Relaxed structures from a DFT study of Ga at the Σ5 (210)[001] symmetric tilt grain boundary in fcc Al

They can include metastable forms and reference structures, such as a clean host or a free molecule. Learned potentials proposed many of the starting structures, and made any amorphous part.

A periodic cell (255 Al and 1 Ga atoms), relaxed in r2SCAN:
256
Lattice="15.9786 0 0 0 15.9786 0 0 0 15.9786" pbc="T T T"
Al 3.994 0 0
Al 7.992 0 0.001
Ga 11.982 0.002 0.001
Al 15.974 0 0
Al 1.996 1.997 0.001
Al 5.992 1.997 0.001
Al 9.979 2.005 0.001
Al 13.986 2.003 0.001
Al -0.001 3.995 0
Al 3.993 3.994 0
Al 7.987 3.996 0
Al 11.983 3.991 0.001
Al 1.997 5.993 0
Al 5.99 5.993 0.001
Al 9.986 5.992 0.001
Al 13.979 5.991 0.001
Al 3.994 7.99 0
Al 7.989 7.99 0
Al 11.983 7.99 0.001
Al 15.977 7.989 0.001
Al 1.997 9.986 0
Al 5.99 9.986 0
Al 9.987 9.988 0
Al 13.979 9.988 0
Al -0.001 11.984 0.001
Al 3.994 11.985 0
Al 7.988 11.984 0.001
Al 11.983 11.988 0
Al 1.996 13.982 0
Al 5.992 13.982 0
Al 9.98 13.975 0
Al 13.985 13.976 0
Al 1.996 0 1.997
Al 5.992 0 1.997
Al 9.979 0 2.005
Al 13.987 0 2.004
Al 0.001 2 2
Al 3.993 1.997 1.998
Al 7.986 2 2
Al 11.983 2.004 2.004
Al 1.997 3.995 1.998
Al 5.99 3.996 1.998
Al 9.984 3.996 2
Al 13.982 3.997 2
Al -0.001 5.993 1.998
Al 3.994 5.993 1.998
Al 7.989 5.992 1.998
Al 11.983 5.992 1.998
Al 1.997 7.99 1.998
Al 5.991 7.989 1.998
Al 9.986 7.99 1.998
Al 13.98 7.989 1.998
Al -0.001 9.987 1.998
Al 3.994 9.987 1.998
Al 7.988 9.987 1.998
Al 11.983 9.988 1.997
Al 1.997 11.983 1.998
Al 5.991 11.984 1.998
Al 9.984 11.982 2
Al 13.982 11.982 2
Al 0.002 13.98 2
Al 3.994 13.981 1.998
Al 7.987 13.98 2
Al 11.983 13.976 2.003
Al 0 0 3.996
Al 3.994 0 3.995
Al 7.987 0 3.996
Al 11.983 0 3.992
Al 1.996 1.997 3.995
Al 5.991 1.997 3.996
Al 9.985 2 3.997
Al 13.982 2 3.997
Al 0 3.996 3.996
Al 3.994 3.995 3.995
Al 7.987 3.996 3.996
Al 11.983 3.996 3.996
Al 1.997 5.992 3.995
Al 5.991 5.992 3.995
Al 9.986 5.993 3.996
Al 13.981 5.993 3.996
Al -0.001 7.99 3.995
Al 3.994 7.989 3.995
Al 7.988 7.99 3.995
Al 11.983 7.99 3.995
Al 1.997 9.987 3.995
Al 5.991 9.987 3.995
Al 9.986 9.987 3.995
Al 13.98 9.987 3.995
Al 0 11.983 3.997
Al 3.994 11.984 3.995
Al 7.987 11.983 3.996
Al 11.983 11.984 3.995
Al 1.997 13.982 3.995
Al 5.991 13.982 3.995
Al 9.984 13.98 3.997
Al 13.982 13.979 3.997
Al 1.997 0 5.994
Al 5.991 0 5.994
Al 9.986 0 5.992
Al 13.979 0 5.992
Al -0.001 1.998 5.993
Al 3.994 1.998 5.993
Al 7.989 1.998 5.993
Al 11.983 1.997 5.992
Al 1.996 3.995 5.992
Al 5.991 3.995 5.992
Al 9.986 3.996 5.993
Al 13.98 3.995 5.993
Al -0.001 5.992 5.993
Al 3.994 5.992 5.992
Al 7.989 5.993 5.993
Al 11.983 5.993 5.994
Al 1.996 7.989 5.992
Al 5.991 7.99 5.992
Al 9.986 7.99 5.993
Al 13.98 7.99 5.993
Al -0.001 9.986 5.993
Al 3.994 9.987 5.992
Al 7.988 9.987 5.993
Al 11.983 9.986 5.993
Al 1.997 11.984 5.993
Al 5.991 11.984 5.993
Al 9.986 11.984 5.993
Al 13.98 11.983 5.993
Al -0.001 13.982 5.993
Al 3.994 13.981 5.993
Al 7.989 13.982 5.993
Al 11.983 13.982 5.992
Al -0.001 0 7.99
Al 3.994 0 7.99
Al 7.989 0 7.99
Al 11.983 0 7.99
Al 1.997 1.998 7.99
Al 5.99 1.998 7.99
Al 9.986 1.998 7.99
Al 13.98 1.998 7.99
Al -0.001 3.995 7.99
Al 3.994 3.995 7.99
Al 7.988 3.995 7.99
Al 11.983 3.994 7.99
Al 1.996 5.992 7.99
Al 5.991 5.992 7.99
Al 9.986 5.993 7.99
Al 13.98 5.992 7.99
Al -0.001 7.989 7.99
Al 3.994 7.989 7.99
Al 7.988 7.989 7.99
Al 11.983 7.99 7.99
Al 1.996 9.987 7.99
Al 5.991 9.987 7.99
Al 9.986 9.986 7.99
Al 13.98 9.986 7.99
Al -0.001 11.984 7.99
Al 3.994 11.984 7.99
Al 7.988 11.984 7.99
Al 11.983 11.985 7.99
Al 1.997 13.981 7.99
Al 5.99 13.981 7.99
Al 9.986 13.981 7.99
Al 13.98 13.981 7.99
Al 1.997 0 9.986
Al 5.99 0 9.986
Al 9.986 0 9.988
Al 13.98 0 9.988
Al -0.001 1.997 9.987
Al 3.994 1.998 9.987
Al 7.988 1.997 9.987
Al 11.983 1.997 9.988
Al 1.997 3.995 9.987
Al 5.99 3.995 9.987
Al 9.986 3.995 9.987
Al 13.98 3.995 9.987
Al -0.001 5.992 9.987
Al 3.994 5.992 9.987
Al 7.988 5.992 9.987
Al 11.983 5.993 9.986
Al 1.996 7.99 9.987
Al 5.991 7.989 9.987
Al 9.986 7.99 9.987
Al 13.98 7.989 9.987
Al -0.001 9.986 9.987
Al 3.994 9.987 9.987
Al 7.988 9.987 9.987
Al 11.983 9.986 9.987
Al 1.997 11.984 9.987
Al 5.991 11.984 9.987
Al 9.986 11.983 9.987
Al 13.98 11.984 9.987
Al -0.001 13.981 9.987
Al 3.994 13.981 9.987
Al 7.989 13.981 9.987
Al 11.983 13.982 9.988
Al -0.001 0 11.984
Al 3.994 0 11.985
Al 7.988 0 11.984
Al 11.983 0 11.989
Al 1.996 1.997 11.984
Al 5.991 1.997 11.984
Al 9.984 1.999 11.983
Al 13.982 2 11.983
Al 0 3.996 11.983
Al 3.994 3.995 11.985
Al 7.988 3.996 11.983
Al 11.983 3.995 11.984
Al 1.997 5.992 11.984
Al 5.991 5.992 11.984
Al 9.986 5.993 11.984
Al 13.98 5.993 11.984
Al -0.001 7.989 11.984
Al 3.994 7.99 11.984
Al 7.988 7.99 11.984
Al 11.983 7.99 11.985
Al 1.997 9.986 11.984
Al 5.991 9.987 11.984
Al 9.986 9.986 11.984
Al 13.98 9.986 11.984
Al 0 11.983 11.983
Al 3.994 11.984 11.984
Al 7.987 11.983 11.983
Al 11.983 11.984 11.985
Al 1.997 13.981 11.984
Al 5.99 13.982 11.984
Al 9.984 13.979 11.983
Al 13.982 13.979 11.982
Al 1.996 0 13.982
Al 5.992 0 13.982
Al 9.98 0 13.976
Al 13.986 0 13.976
Al 0.001 2 13.98
Al 3.994 1.998 13.982
Al 7.987 1.999 13.98
Al 11.983 2.003 13.976
Al 1.996 3.995 13.982
Al 5.991 3.995 13.982
Al 9.984 3.997 13.98
Al 13.982 3.996 13.98
Al -0.001 5.992 13.982
Al 3.994 5.992 13.982
Al 7.988 5.993 13.982
Al 11.983 5.992 13.982
Al 1.997 7.989 13.981
Al 5.99 7.99 13.981
Al 9.986 7.989 13.982
Al 13.98 7.99 13.982
Al -0.001 9.987 13.982
Al 3.994 9.986 13.982
Al 7.988 9.987 13.982
Al 11.983 9.988 13.982
Al 1.997 11.983 13.982
Al 5.99 11.983 13.982
Al 9.984 11.983 13.979
Al 13.982 11.982 13.979
Al 0.001 13.979 13.979
Al 3.994 13.982 13.982
Al 7.986 13.979 13.979
Al 11.984 13.976 13.977

A periodic cell (256 Al and 1 Ga atoms), relaxed in r2SCAN:
257
Lattice="15.9786 0 0 0 15.9786 0 0 0 15.9786" pbc="T T T"
Al 2.028 1.996 0.031
Al 5.963 1.996 0.031
Al 9.979 1.996 0.014
Al 13.991 1.996 0.013
Al 0.014 4.003 0.025
Al 3.995 4.001 0.009
Al 7.977 4.003 0.025
Al 11.985 4.003 0.015
Al 2.003 5.998 0.008
Al 5.988 5.998 0.008
Al 9.979 6.005 0.022
Al 13.991 6.005 0.022
Al 0.007 7.993 0.007
Al 3.996 7.994 0.007
Al 7.984 7.993 0.007
Al 11.985 8.017 0.03
Al 2.002 9.986 0.006
Al 5.989 9.986 0.006
Al 9.979 9.985 0.008
Al 13.991 9.985 0.008
Al 0.008 11.978 0.005
Al 3.996 11.979 0.006
Al 7.983 11.978 0.005
Al 11.985 11.951 0.035
Al 2.001 13.974 0.006
Al 5.99 13.974 0.006
Al 9.979 13.966 0.024
Al 13.991 13.966 0.024
Al 0.015 15.968 0.022
Al 3.995 15.969 0.007
Al 7.976 15.968 0.022
Al 11.985 15.969 0.014
Al 0.005 1.995 2.005
Al 3.996 1.997 2.005
Al 7.986 1.995 2.005
Al 11.985 1.996 2
Al 2.007 4.001 2.002
Al 5.984 4.001 2.002
Al 9.986 3.995 2.005
Al 13.984 3.995 2.005
Al 0.009 6 2.002
Al 3.996 5.996 2.004
Al 7.982 6 2.002
Al 11.985 5.996 2.006
Al 2.002 7.992 2.004
Al 5.99 7.992 2.004
Al 9.981 7.997 2.004
Al 13.989 7.997 2.004
Al 0.007 9.985 2.002
Al 3.995 9.986 2.002
Al 7.984 9.985 2.002
Al 11.985 9.985 2.006
Al 2.002 11.979 2.001
Al 5.99 11.978 2.001
Al 9.98 11.974 2.003
Al 13.99 11.974 2.003
Al 0.01 13.971 2.002
Al 3.996 13.974 2.001
Al 7.981 13.971 2.002
Al 11.985 13.975 2.006
Al 2.007 15.968 2.005
Al 5.984 15.968 2.005
Al 9.986 15.974 2.005
Al 13.983 15.974 2.005
Al 11.985 0 3.999
Al 2.022 1.996 3.979
Al 5.969 1.996 3.979
Al 9.989 1.996 3.999
Al 13.981 1.996 3.999
Al 0.015 4.002 3.982
Al 3.996 4.001 3.998
Al 7.976 4.002 3.982
Al 11.985 3.991 3.998
Al 2.002 5.997 3.999
Al 5.989 5.998 3.999
Al 9.98 6.004 3.982
Al 13.99 6.004 3.982
Al 0.008 7.993 3.999
Al 3.995 7.993 3.999
Al 7.983 7.993 3.999
Al 11.985 8.011 3.979
Al 2.003 9.985 3.997
Al 5.988 9.985 3.997
Al 9.98 9.985 3.996
Al 13.99 9.985 3.996
Al 0.008 11.978 3.997
Al 3.995 11.976 3.995
Al 7.983 11.978 3.997
Al 11.985 11.959 3.98
Al 2.004 13.973 3.996
Al 5.987 13.973 3.996
Al 9.98 13.966 3.983
Al 13.99 13.966 3.983
Al 0.013 15.969 3.981
Al 3.996 15.97 3.994
Al 7.977 15.969 3.981
Al 0.071 1.996 5.925
Al 7.92 1.996 5.925
Al 11.985 6.064 5.925
Al 11.985 13.911 5.926
Al 3.996 1.994 5.99
Al 11.985 1.995 6.043
Al 2.012 4.003 5.989
Al 5.979 4.004 5.989
Al 9.962 4.02 5.956
Al 14.008 4.02 5.956
Al 0.012 6.001 5.986
Al 3.996 6 5.996
Al 7.979 6.001 5.986
Al 2.004 7.993 5.994
Al 5.987 7.993 5.994
Al 9.978 8.002 5.987
Al 13.992 8.002 5.987
Al 0.011 9.985 5.994
Al 3.995 9.982 5.992
Al 7.98 9.985 5.994
Al 11.985 9.984 5.99
Al 2.002 11.977 5.994
Al 5.989 11.977 5.994
Al 9.978 11.967 5.987
Al 13.992 11.967 5.987
Al 0.012 13.966 5.985
Al 3.996 13.97 5.993
Al 7.979 13.966 5.984
Al 9.962 15.949 5.954
Al 14.007 15.949 5.954
Al 2.012 15.968 5.987
Al 5.98 15.967 5.987
Al 11.985 4.224 7.847
Al 9.76 1.996 7.851
Al 14.21 1.996 7.852
Al 11.985 15.751 7.853
Al 2.006 1.995 7.982
Al 5.985 1.995 7.982
Al 0.033 4.026 7.984
Al 3.996 3.996 7.99
Al 7.958 4.026 7.984
Al 2.007 6.001 7.993
Al 5.984 6.001 7.993
Al 9.955 6.024 7.984
Al 14.015 6.024 7.984
Al 0.012 7.998 7.992
Al 3.996 7.993 7.994
Al 7.979 7.998 7.992
Al 11.985 7.995 7.981
Al 2.005 9.985 7.992
Al 5.986 9.985 7.992
Al 9.985 9.985 7.988
Al 13.985 9.985 7.988
Al 0.011 11.972 7.991
Al 3.996 11.976 7.991
Al 7.98 11.972 7.991
Al 11.985 11.972 7.981
Al 9.956 13.948 7.984
Al 14.014 13.948 7.984
Al 2.009 13.969 7.991
Al 5.982 13.969 7.991
Al 0.031 15.943 7.984
Al 7.96 15.943 7.984
Al 3.996 15.974 7.987
Al 11.985 2.004 9.025
Al 10.029 0.04 9.974
Al 13.941 0.041 9.975
Al 0.031 1.996 9.978
Al 3.996 1.996 9.991
Al 7.96 1.996 9.978
Al 2.01 3.997 9.99
Al 5.981 3.997 9.99
Al 10.022 3.955 9.973
Al 13.947 3.955 9.974
Al 0.001 5.991 9.987
Al 3.996 5.995 9.989
Al 7.99 5.991 9.987
Al 11.985 6.019 9.98
Al 2.002 7.991 9.988
Al 5.99 7.991 9.988
Al 9.985 7.999 9.99
Al 13.985 7.999 9.99
Al 0.006 9.985 9.988
Al 3.996 9.985 9.989
Al 7.985 9.985 9.988
Al 11.985 9.985 9.991
Al 2.001 11.98 9.988
Al 5.99 11.98 9.989
Al 9.984 11.969 9.987
Al 13.985 11.969 9.987
Al 11.985 13.949 9.975
Al 0.002 13.981 9.983
Al 3.996 13.976 9.988
Al 7.99 13.981 9.983
Al 2.011 15.974 9.988
Al 5.98 15.974 9.988
Ga 11.984 1.979 11.348
Al 1.998 1.997 11.995
Al 5.993 1.997 11.995
Al 0.04 4.044 11.99
Al 3.995 3.995 11.991
Al 7.951 4.044 11.99
Al 2.014 6.007 11.989
Al 5.977 6.007 11.988
Al 9.941 6.029 11.989
Al 14.029 6.03 11.988
Al 0.017 8.003 11.988
Al 3.996 7.996 11.988
Al 7.975 8.003 11.988
Al 11.985 7.989 11.996
Al 2.006 9.986 11.986
Al 5.985 9.986 11.986
Al 9.987 9.985 11.99
Al 13.983 9.985 11.99
Al 0.018 11.967 11.988
Al 3.996 11.976 11.985
Al 7.973 11.967 11.988
Al 11.985 11.984 11.995
Al 9.937 13.939 11.987
Al 14.033 13.939 11.987
Al 2.013 13.964 11.986
Al 5.978 13.964 11.986
Al 0.041 15.929 11.988
Al 7.951 15.929 11.988
Al 3.995 15.977 11.988
Al 9.671 1.999 12.124
Al 14.299 1.999 12.124
Al 11.985 4.303 12.119
Al 11.985 15.651 12.131
Al 3.996 1.998 13.989
Al 11.985 1.996 14.02
Al 2.014 4.007 13.994
Al 5.977 4.007 13.994
Al 9.959 4.027 14.028
Al 14.011 4.027 14.028
Al 0.014 6.007 13.997
Al 3.996 6.001 13.988
Al 7.977 6.006 13.997
Al 2.003 7.995 13.988
Al 5.988 7.995 13.989
Al 9.975 8.005 13.993
Al 13.995 8.005 13.993
Al 0.012 9.985 13.988
Al 3.996 9.988 13.987
Al 7.979 9.985 13.988
Al 11.985 9.985 13.99
Al 2.006 11.976 13.989
Al 5.986 11.976 13.989
Al 9.975 11.967 13.994
Al 13.995 11.967 13.994
Al 0.014 13.967 13.995
Al 3.996 13.97 13.986
Al 7.977 13.967 13.995
Al 9.955 15.947 14.026
Al 14.014 15.947 14.026
Al 2.013 15.966 13.993
Al 5.978 15.966 13.993
Al 0.085 1.997 14.074
Al 7.906 1.997 14.075
Al 11.985 6.072 14.072
Al 11.985 13.89 14.078

A periodic cell (159 Al and 1 Ga atoms), relaxed in r2SCAN with the first 25 atoms held:
160
Lattice="9.9866 4.4662 0 0 8.9323 0 0 0 29.5646" pbc="T T T"
Al 1.997 0.936 0
Al 0 5.402 0
Al 3.995 5.402 0
Al 7.989 5.402 0
Al 5.992 9.868 0
Al 1.997 3.582 1.27
Al 5.992 3.583 1.27
Al 0 8.049 1.27
Al 3.995 8.049 1.27
Al 7.989 8.049 1.27
Al 0 1.785 1.966
Al 1.997 6.252 1.966
Al 5.992 6.252 1.966
Al 3.995 10.718 1.966
Al 7.989 10.718 1.966
Al 0 1.785 27.598
Al 1.997 6.252 27.598
Al 5.992 6.252 27.598
Al 3.995 10.718 27.598
Al 7.989 10.718 27.598
Al 1.997 3.582 28.295
Al 5.992 3.583 28.295
Al 0 8.049 28.295
Al 3.995 8.049 28.295
Al 7.989 8.049 28.295
Al 0.001 4.486 2.905
Al 3.996 4.486 2.904
Al 7.99 4.486 2.904
Al 1.999 8.952 2.905
Al 5.993 8.952 2.905
Al 1.996 2.666 3.847
Al -0.001 7.132 3.847
Al 3.993 7.131 3.846
Al 7.989 7.132 3.847
Al 5.991 11.598 3.846
Al 1.995 5.359 4.705
Al 5.99 5.359 4.702
Al 9.984 5.359 4.703
Al 3.993 9.826 4.702
Al 7.988 9.825 4.704
Al 0.001 3.571 5.604
Al 3.995 3.571 5.603
Al 1.997 8.038 5.604
Al 5.992 8.037 5.603
Al 7.99 12.504 5.604
Al 1.999 1.771 6.5
Al 0.001 6.237 6.502
Al 3.996 6.237 6.499
Al 7.991 6.237 6.5
Al 5.994 10.704 6.499
Al 2 4.449 7.397
Al 5.995 4.449 7.396
Al 0.002 8.915 7.4
Al 3.998 8.915 7.396
Al 7.992 8.915 7.397
Al 0.004 2.66 8.292
Al 3.998 2.66 8.292
Al 2 7.126 8.295
Al 5.997 7.125 8.293
Al 7.994 11.592 8.295
Al 0.005 5.325 9.192
Al 3.999 5.326 9.188
Al 7.996 5.326 9.194
Al 2.001 9.792 9.193
Al 5.997 9.792 9.188
Al 2.004 3.537 10.093
Al 6.001 3.537 10.086
Al 0.008 8.002 10.095
Al 4.001 8.003 10.087
Al 7.998 8.002 10.094
Al 0.007 1.768 10.945
Al 2.001 6.232 10.95
Al 6.001 6.231 10.943
Al 3.998 10.697 10.943
Al 7.998 10.699 10.949
Al 0.004 4.409 11.893
Al 4 4.41 11.881
Al 7.994 4.408 11.892
Al 2.001 8.874 11.892
Al 5.995 8.877 11.882
Al 2.002 2.646 12.835
Al 0.004 7.111 12.847
Al 4.004 7.109 12.819
Al 7.992 7.113 12.836
Al 5.991 11.576 12.819
Ga 0.005 0.856 13.507
Al 2.01 5.313 13.52
Al 5.996 5.313 13.515
Al 4.003 9.78 13.515
Al 7.99 9.779 13.519
Al 4.003 3.502 14.786
Al 0.008 3.573 14.81
Al 2.049 7.942 14.799
Al 5.999 7.971 14.785
Al 7.956 12.413 14.798
Al 9.981 5.359 16.012
Al 2.004 5.345 16.066
Al 5.989 5.339 16.059
Al 3.992 9.805 16.059
Al 7.977 9.812 16.064
Al 1.996 2.676 16.747
Al 7.995 7.143 16.747
Al 0.003 7.153 16.731
Al 4.006 7.138 16.768
Al 5.986 11.605 16.768
Al 3.995 4.441 17.699
Al 7.998 4.448 17.679
Al 0.001 4.454 17.695
Al 1.989 8.914 17.678
Al 5.993 8.908 17.697
Al 0 1.797 18.617
Al 3.99 1.793 18.63
Al 1.996 6.267 18.629
Al 5.998 6.26 18.63
Al 7.992 10.734 18.629
Al 1.998 3.565 19.486
Al 5.996 3.566 19.489
Al 0.002 8.035 19.48
Al 3.994 8.033 19.49
Al 7.993 8.032 19.487
Al 0.003 5.352 20.383
Al 3.997 5.351 20.382
Al 7.994 5.35 20.379
Al 1.998 9.816 20.379
Al 5.996 9.816 20.383
Al 0.001 2.68 21.274
Al 3.997 2.68 21.278
Al 1.998 7.147 21.278
Al 5.992 7.146 21.278
Al 7.991 11.613 21.278
Al 1.997 4.464 22.175
Al 5.992 4.465 22.176
Al 0 8.93 22.173
Al 3.994 8.931 22.175
Al 7.989 8.93 22.174
Al 1.996 1.782 23.07
Al 3.993 6.248 23.072
Al 7.988 6.248 23.07
Al 5.992 10.714 23.072
Al 9.985 10.714 23.071
Al 3.992 3.579 23.968
Al 7.987 3.578 23.968
Al 1.994 8.044 23.968
Al 5.989 8.044 23.968
Al 9.983 8.044 23.967
Al 1.995 5.363 24.864
Al 5.99 5.363 24.863
Al 9.984 5.363 24.862
Al 3.993 9.83 24.863
Al 7.987 9.829 24.863
Al 1.997 2.666 25.722
Al 0 7.132 25.722
Al 3.994 7.132 25.722
Al 7.99 7.132 25.722
Al 5.992 11.598 25.722
Al 3.993 4.484 26.66
Al 7.988 4.484 26.659
Al 5.991 8.95 26.66
Al 9.985 8.95 26.659
Al 1.996 8.95 26.659

A periodic cell (159 Al and 1 Ga atoms), relaxed in r2SCAN with the first 25 atoms held:
160
Lattice="9.9866 4.4662 0 0 8.9323 0 0 0 29.5646" pbc="T T T"
Al 1.997 0.936 0
Al 0 5.402 0
Al 3.995 5.402 0
Al 7.989 5.402 0
Al 5.992 9.868 0
Al 1.997 3.582 1.27
Al 5.992 3.583 1.27
Al 0 8.049 1.27
Al 3.995 8.049 1.27
Al 7.989 8.049 1.27
Al 0 1.785 1.966
Al 1.997 6.252 1.966
Al 5.992 6.252 1.966
Al 3.995 10.718 1.966
Al 7.989 10.718 1.966
Al 0 1.785 27.598
Al 1.997 6.252 27.598
Al 5.992 6.252 27.598
Al 3.995 10.718 27.598
Al 7.989 10.718 27.598
Al 1.997 3.582 28.295
Al 5.992 3.583 28.295
Al 0 8.049 28.295
Al 3.995 8.049 28.295
Al 7.989 8.049 28.295
Al 0.001 4.486 2.902
Al 3.996 4.487 2.902
Al 7.99 4.486 2.902
Al 1.998 8.952 2.902
Al 5.992 8.953 2.902
Al 1.996 2.666 3.844
Al 3.993 7.132 3.844
Al 7.988 7.132 3.844
Al 5.99 11.599 3.844
Al 9.986 11.598 3.844
Al 1.994 5.36 4.699
Al 5.989 5.36 4.699
Al 9.984 5.36 4.7
Al 3.992 9.826 4.699
Al 7.987 9.826 4.7
Al 0 3.572 5.599
Al 3.994 3.572 5.598
Al 7.99 3.572 5.598
Al 1.997 8.038 5.598
Al 5.992 8.038 5.599
Al 1.998 1.772 6.495
Al 0.001 6.238 6.495
Al 3.995 6.238 6.494
Al 7.991 6.238 6.495
Al 5.993 10.704 6.494
Al 1.999 4.45 7.39
Al 5.995 4.449 7.389
Al 0.002 8.916 7.392
Al 3.996 8.915 7.391
Al 7.993 8.915 7.391
Al 0.003 2.66 8.289
Al 3.998 2.661 8.286
Al 2 7.128 8.286
Al 5.995 7.127 8.287
Al 7.993 11.594 8.286
Al 0.005 5.328 9.182
Al 4 5.327 9.181
Al 7.994 5.328 9.185
Al 2.001 9.793 9.183
Al 5.995 9.793 9.18
Al 2.005 3.54 10.079
Al 5.997 3.539 10.081
Al 0.007 8.004 10.085
Al 4.001 8.005 10.08
Al 7.994 8.005 10.079
Al 0.005 1.768 10.945
Al 2.007 6.234 10.936
Al 5.998 6.233 10.937
Al 4 10.699 10.937
Al 7.991 10.7 10.937
Al 0.004 4.419 11.866
Al 4.001 4.415 11.875
Al 7.991 4.409 11.881
Al 2.002 8.874 11.881
Al 5.991 8.881 11.876
Al 2.004 2.647 12.806
Al 0.003 7.101 12.819
Al 4.002 7.117 12.82
Al 7.988 7.113 12.807
Al 5.991 11.583 12.819
Al 0.004 0.826 13.511
Al 2.012 5.318 13.511
Al 5.999 5.32 13.515
Al 3.999 9.786 13.515
Al 7.984 9.785 13.512
Ga 0.011 3.463 14.782
Al 4.001 3.509 14.788
Al 2.008 7.965 14.787
Al 6.001 7.974 14.787
Al 7.995 12.431 14.788
Al 2.006 5.336 16.065
Al 5.992 5.338 16.061
Al 9.985 5.311 16.064
Al 3.989 9.806 16.061
Al 7.977 9.802 16.065
Al 2.003 2.67 16.777
Al 0.003 7.122 16.762
Al 4.002 7.138 16.762
Al 7.99 7.135 16.773
Al 5.991 11.603 16.762
Al 0.001 4.442 17.712
Al 4 4.44 17.705
Al 7.989 4.434 17.698
Al 2 8.9 17.698
Al 5.99 8.906 17.703
Al 0.001 1.791 18.628
Al 3.996 1.789 18.638
Al 2.003 6.256 18.64
Al 5.994 6.255 18.638
Al 7.987 10.722 18.638
Al 2.003 3.56 19.498
Al 5.994 3.559 19.496
Al 0.003 8.025 19.491
Al 3.998 8.025 19.497
Al 7.992 8.025 19.498
Al 0.004 5.345 20.389
Al 4 5.345 20.391
Al 7.994 5.344 20.387
Al 2.001 9.811 20.388
Al 5.995 9.81 20.391
Al 0.002 2.675 21.282
Al 3.997 2.674 21.285
Al 1.999 7.142 21.285
Al 5.995 7.141 21.285
Al 7.991 11.608 21.285
Al 1.998 4.46 22.181
Al 5.994 4.459 22.182
Al 0.001 8.927 22.179
Al 3.995 8.926 22.181
Al 7.99 8.926 22.181
Al 1.997 1.779 23.076
Al 0 6.245 23.077
Al 3.994 6.245 23.078
Al 7.989 6.244 23.076
Al 5.991 10.711 23.078
Al 3.993 3.576 23.973
Al 7.987 3.576 23.973
Al 1.995 8.042 23.973
Al 5.99 8.042 23.973
Al 9.985 8.042 23.972
Al 1.996 5.361 24.867
Al 5.991 5.361 24.867
Al 9.985 5.361 24.867
Al 3.993 9.827 24.867
Al 7.987 9.827 24.866
Al 1.997 2.664 25.724
Al 0 7.13 25.724
Al 3.995 7.13 25.725
Al 7.99 7.13 25.725
Al 5.992 11.597 25.724
Al 3.993 4.484 26.662
Al 7.988 4.483 26.661
Al 1.996 8.95 26.661
Al 5.991 8.949 26.661
Al 9.985 8.949 26.661
